Relaxed structures from a DFT study of S at the coincidence interface of Rh(111) with Ti-terminated TiN(111)

They can include metastable forms and reference structures, such as a clean host or a free molecule. Learned potentials proposed many of the starting structures, and made any amorphous part.

A slab (N39Rh95STi52, net moment 7.8 μB), relaxed in r2SCAN with the first 42 atoms held:
187
Lattice="10.7495 0 0 -5.3747 9.3093 0 0 0 33.36" pbc="T T F"
N -0.822 3.368 12.535
N 2.042 4.051 12.544
N -2.903 5.515 12.544
N -0.008 6.21 12.513
N 2.861 6.926 12.535
N -2.062 8.337 12.535
N 0.837 9.066 12.544
N 9.095 0.505 12.559
N 1.25 1.18 12.559
N 4.157 1.887 12.59
N 7.029 2.67 12.59
N 4.915 4.766 12.59
N 5.756 7.637 12.559
Ti 10.742 0.004 13.714
Ti 2.906 0.68 13.732
Ti 5.868 1.401 13.734
Ti 8.7 2.19 13.732
Ti 0.792 2.842 13.739
Ti 3.639 3.526 13.734
Ti 6.594 4.394 13.734
Ti -1.244 5.057 13.727
Ti 1.609 5.716 13.727
Ti 4.495 6.453 13.732
Ti -3.324 7.202 13.739
Ti -0.388 7.858 13.727
Ti 2.509 8.586 13.739
Rh -0.04 1.537 15.825
Rh -0.008 6.21 15.833
Rh 4.056 8.519 15.825
Rh -4.039 8.576 15.825
Rh 8.003 1.464 15.874
Rh 2.625 1.646 15.874
Rh -1.332 3.81 15.857
Rh 1.386 3.95 15.861
Rh -2.662 6.133 15.861
Rh 5.472 6.212 15.874
Rh 2.733 6.264 15.857
Rh 1.253 8.548 15.861
Rh -1.425 8.557 15.857
Rh 5.28 1.582 15.988
Rh 6.731 3.795 15.988
Rh 4.089 3.945 15.988
S -0.007 6.21 4.769
Ti 10.741 0.005 6.502
Ti 2.884 0.717 6.508
Ti 5.78 1.436 6.512
Ti 8.678 2.153 6.508
Ti 0.826 2.842 6.508
Ti 3.712 3.585 6.512
Ti 6.607 4.302 6.512
Ti -1.239 5.026 6.488
Ti 1.634 5.737 6.488
Ti 4.537 6.453 6.508
Ti -3.343 7.173 6.508
Ti -0.419 7.869 6.488
Ti 2.492 8.618 6.508
N 4.535 0.264 7.634
N 7.433 0.964 7.638
N -0.42 1.675 7.638
N 2.477 2.39 7.638
N 5.367 3.107 7.64
N 8.246 3.809 7.634
N 0.408 4.535 7.616
N 3.32 5.25 7.634
N 6.19 5.969 7.638
N -1.667 6.689 7.616
N 1.236 7.409 7.616
N 4.126 8.122 7.637
N -3.73 8.835 7.638
Ti 9.088 0.486 8.847
Ti 1.236 1.196 8.847
Ti -0.84 3.351 8.842
Ti 2.061 4.063 8.842
Ti -2.902 5.493 8.842
Ti -0.008 6.211 8.83
Ti 2.885 6.92 8.842
Ti 5.777 7.641 8.846
Ti -2.068 8.361 8.842
Ti 0.817 9.076 8.842
Ti 4.128 1.913 8.852
Ti 7.021 2.632 8.852
Ti 4.952 4.778 8.851
N 10.741 0.004 10.099
N 2.89 0.715 10.1
N 5.782 1.439 10.108
N 8.677 2.159 10.1
N 0.825 2.869 10.093
N 3.714 3.582 10.107
N 6.604 4.302 10.107
N -1.249 5.018 10.086
N 1.646 5.733 10.086
N 4.533 6.448 10.1
N -3.318 7.161 10.093
N -0.421 7.882 10.087
N 2.47 8.603 10.093
Ti -0.411 1.681 11.342
Ti 0.413 4.54 11.349
Ti -1.665 6.681 11.349
Ti 1.228 7.41 11.349
Ti 4.116 8.126 11.342
Ti -3.728 8.824 11.342
Ti 4.551 0.238 11.36
Ti 7.446 0.969 11.359
Ti 2.476 2.376 11.359
Ti 5.367 3.107 11.387
Ti 8.26 3.836 11.36
Ti 3.289 5.249 11.361
Ti 6.179 5.977 11.359
Rh 1.328 0.795 18.112
Rh 6.672 0.759 18.147
Rh 9.39 0.765 18.112
Rh 0.009 3.122 18.12
Rh 2.682 3.153 18.148
Rh -1.329 5.418 18.137
Rh 6.751 5.411 18.146
Rh -2.69 7.741 18.118
Rh -0.032 7.752 18.137
Rh 2.659 7.768 18.119
Rh 5.386 7.762 18.113
Rh 3.983 0.775 18.152
Rh 5.369 3.107 18.189
Rh 8.08 3.074 18.153
Rh 1.34 5.462 18.153
Rh 4.04 5.473 18.155
Rh 2.666 0 20.318
Rh 5.35 0.005 20.329
Rh 8.052 0.009 20.316
Rh 10.743 0.005 20.306
Rh 1.341 2.333 20.316
Rh 4.019 2.334 20.338
Rh 6.714 2.322 20.344
Rh 9.409 2.318 20.318
Rh 8.065 4.642 20.329
Rh 0 4.653 20.332
Rh 2.693 4.673 20.34
Rh 5.378 4.662 20.338
Rh -1.357 6.978 20.321
Rh 1.334 7 20.331
Rh 4.028 7.002 20.318
Rh 6.712 6.982 20.316
Rh -0.004 1.553 22.522
Rh 2.681 1.553 22.525
Rh 5.373 1.557 22.535
Rh 8.058 1.555 22.533
Rh -1.344 3.881 22.516
Rh 1.34 3.88 22.532
Rh 4.025 3.886 22.523
Rh 6.717 3.877 22.536
Rh -2.693 6.207 22.519
Rh -0.008 6.212 22.527
Rh 2.685 6.217 22.533
Rh 5.371 6.213 22.526
Rh -4.038 8.537 22.522
Rh -1.351 8.538 22.52
Rh 1.339 8.538 22.515
Rh 4.026 8.542 22.522
Rh 1.336 0.779 24.7
Rh 4.036 0.787 24.703
Rh 6.712 0.811 24.747
Rh 9.389 0.787 24.707
Rh -0.014 3.109 24.695
Rh 2.689 3.109 24.695
Rh 5.396 3.092 24.748
Rh 8.03 3.091 24.748
Rh -1.352 5.425 24.692
Rh 1.337 5.436 24.699
Rh 4.027 5.428 24.695
Rh 6.712 5.421 24.703
Rh -2.694 7.76 24.696
Rh -0.003 7.768 24.692
Rh 2.673 7.771 24.695
Rh 5.367 7.764 24.7
Rh -1.313 2.33 26.836
Rh 3.997 2.33 26.836
Rh -2.675 4.688 26.834
Rh -0.006 4.656 26.849
Rh 5.355 4.687 26.835
Rh 1.339 6.99 26.849
Rh -0.022 9.284 26.834
Rh 2.699 9.286 26.837
Rh 2.684 0.003 26.856
Rh 10.746 0.004 26.859
Rh 1.343 2.331 26.855
Rh 2.687 4.658 26.851
Rh -1.348 6.985 26.851
Rh 4.026 6.987 26.855
Rh 6.713 6.984 26.856

A slab (N39Rh96STi52, net moment 8.5 μB), relaxed in r2SCAN with the first 42 atoms held:
188
Lattice="10.7495 0 0 -5.3747 9.3093 0 0 0 33.36" pbc="T T F"
N -0.822 3.368 12.535
N 2.042 4.051 12.544
N -2.903 5.515 12.544
N -0.008 6.21 12.513
N 2.861 6.926 12.535
N -2.062 8.337 12.535
N 0.837 9.066 12.544
N 9.095 0.505 12.559
N 1.25 1.18 12.559
N 4.157 1.887 12.59
N 7.029 2.67 12.59
N 4.915 4.766 12.59
N 5.756 7.637 12.559
Ti 10.742 0.004 13.714
Ti 2.906 0.68 13.732
Ti 5.868 1.401 13.734
Ti 8.7 2.19 13.732
Ti 0.792 2.842 13.739
Ti 3.639 3.526 13.734
Ti 6.594 4.394 13.734
Ti -1.244 5.057 13.727
Ti 1.609 5.716 13.727
Ti 4.495 6.453 13.732
Ti -3.324 7.202 13.739
Ti -0.388 7.858 13.727
Ti 2.509 8.586 13.739
Rh -0.04 1.537 15.825
Rh -0.008 6.21 15.833
Rh 4.056 8.519 15.825
Rh -4.039 8.576 15.825
Rh 8.003 1.464 15.874
Rh 2.625 1.646 15.874
Rh -1.332 3.81 15.857
Rh 1.386 3.95 15.861
Rh -2.662 6.133 15.861
Rh 5.472 6.212 15.874
Rh 2.733 6.264 15.857
Rh 1.253 8.548 15.861
Rh -1.425 8.557 15.857
Rh 5.28 1.582 15.988
Rh 6.731 3.795 15.988
Rh 4.089 3.945 15.988
Ti 10.741 0.005 6.501
Ti 2.886 0.721 6.505
Ti 5.779 1.438 6.509
Ti 8.673 2.153 6.504
Ti 0.819 2.868 6.503
Ti 3.713 3.585 6.509
Ti 6.606 4.3 6.509
Ti -1.249 5.016 6.504
Ti 1.647 5.734 6.504
Ti 4.54 6.449 6.505
Ti -3.317 7.165 6.503
Ti -0.423 7.883 6.504
Ti 2.472 8.599 6.503
N 4.54 0.244 7.634
N 7.434 0.962 7.633
N -0.42 1.676 7.63
N 2.475 2.39 7.633
N 5.367 3.107 7.637
N 8.26 3.824 7.634
N 0.407 4.538 7.63
N 3.3 5.255 7.634
N 6.191 5.971 7.633
N -1.663 6.688 7.63
N 1.233 7.406 7.63
N 4.125 8.121 7.63
N -3.729 8.835 7.63
Ti 9.088 0.485 8.842
Ti 1.235 1.196 8.842
Ti -0.837 3.348 8.843
Ti 2.059 4.058 8.843
Ti -2.905 5.497 8.843
Ti -0.008 6.211 8.838
Ti 2.886 6.925 8.843
Ti 5.778 7.642 8.842
Ti -2.073 8.36 8.843
Ti 0.823 9.077 8.843
Ti 4.13 1.913 8.851
Ti 7.02 2.633 8.851
Ti 4.952 4.776 8.851
N 10.742 0.004 10.096
N 2.889 0.716 10.098
N 5.783 1.44 10.106
N 8.677 2.158 10.098
N 0.825 2.866 10.093
N 3.715 3.581 10.106
N 6.603 4.301 10.106
N -1.249 5.017 10.089
N 1.646 5.733 10.089
N 4.534 6.449 10.098
N -3.321 7.162 10.093
N -0.421 7.882 10.089
N 2.472 8.604 10.093
Ti -0.411 1.68 11.343
Ti 4.117 8.126 11.343
Ti -3.729 8.825 11.343
Ti 4.551 0.237 11.361
Ti 7.446 0.971 11.36
Ti 2.477 2.375 11.36
Ti 5.367 3.108 11.387
Ti 8.26 3.836 11.36
Ti 0.413 4.539 11.351
Ti 3.289 5.249 11.361
Ti 6.177 5.977 11.36
Ti -1.665 6.681 11.351
Ti 1.229 7.411 11.352
Rh 1.328 0.795 18.113
Rh 6.673 0.759 18.148
Rh 9.39 0.765 18.116
Rh 0.009 3.123 18.117
Rh -1.329 5.418 18.136
Rh 6.751 5.41 18.148
Rh 1.339 5.462 18.136
Rh -2.689 7.741 18.118
Rh -0.033 7.752 18.136
Rh 2.659 7.769 18.12
Rh 5.385 7.763 18.115
Rh 3.984 0.777 18.158
Rh 5.366 3.107 18.194
Rh 8.081 3.075 18.153
Rh 2.684 3.154 18.151
Rh 4.04 5.474 18.154
Rh 8.055 0.005 20.323
Rh 10.741 0.003 20.314
Rh -1.338 2.32 20.32
Rh 1.335 2.332 20.316
Rh 4.016 2.335 20.343
Rh 6.72 2.322 20.338
Rh 8.067 4.644 20.331
Rh 0.003 4.657 20.321
Rh 2.686 4.682 20.33
Rh 5.378 4.671 20.339
Rh -1.358 6.978 20.321
Rh 1.335 6.997 20.323
Rh 4.027 7.005 20.325
Rh 6.711 6.983 20.318
Rh -2.714 9.303 20.318
Rh -0.021 9.307 20.33
Rh 0 1.555 22.531
Rh 2.686 1.557 22.507
Rh 5.36 1.559 22.511
Rh 8.058 1.554 22.534
Rh -1.344 3.879 22.523
Rh 1.34 3.883 22.521
Rh 4.025 3.876 22.511
Rh 6.715 3.882 22.531
Rh -2.693 6.211 22.522
Rh -0.003 6.212 22.518
Rh 2.683 6.212 22.53
Rh 5.369 6.213 22.534
Rh -4.035 8.54 22.531
Rh -1.352 8.537 22.523
Rh 1.335 8.54 22.529
Rh 4.027 8.541 22.536
Rh 1.333 0.777 24.71
Rh 4.022 0.781 24.7
Rh 6.715 0.777 24.706
Rh 9.4 0.774 24.716
Rh -0.005 3.102 24.705
Rh 2.681 3.105 24.699
Rh 5.366 3.107 24.701
Rh 8.058 3.101 24.704
Rh -1.349 5.433 24.695
Rh 1.342 5.438 24.701
Rh 4.024 5.44 24.706
Rh 6.708 5.439 24.705
Rh -2.7 7.763 24.704
Rh -0.004 7.764 24.702
Rh 2.686 7.766 24.713
Rh 5.361 7.767 24.716
Rh 2.686 0.004 26.855
Rh 5.372 0.007 26.851
Rh 1.345 2.33 26.855
Rh 4.029 2.33 26.853
Rh 6.713 2.331 26.853
Rh -1.345 2.381 26.863
Rh 0.003 4.657 26.851
Rh 2.687 4.657 26.851
Rh 5.369 4.658 26.855
Rh 8.057 4.657 26.852
Rh -3.993 6.961 26.863
Rh -1.346 6.989 26.851
Rh 1.3 6.963 26.859
Rh 0.033 0.025 26.954
Rh 8.024 0.027 26.955
Rh 4.029 6.946 26.953
S 4.027 8.538 28.536
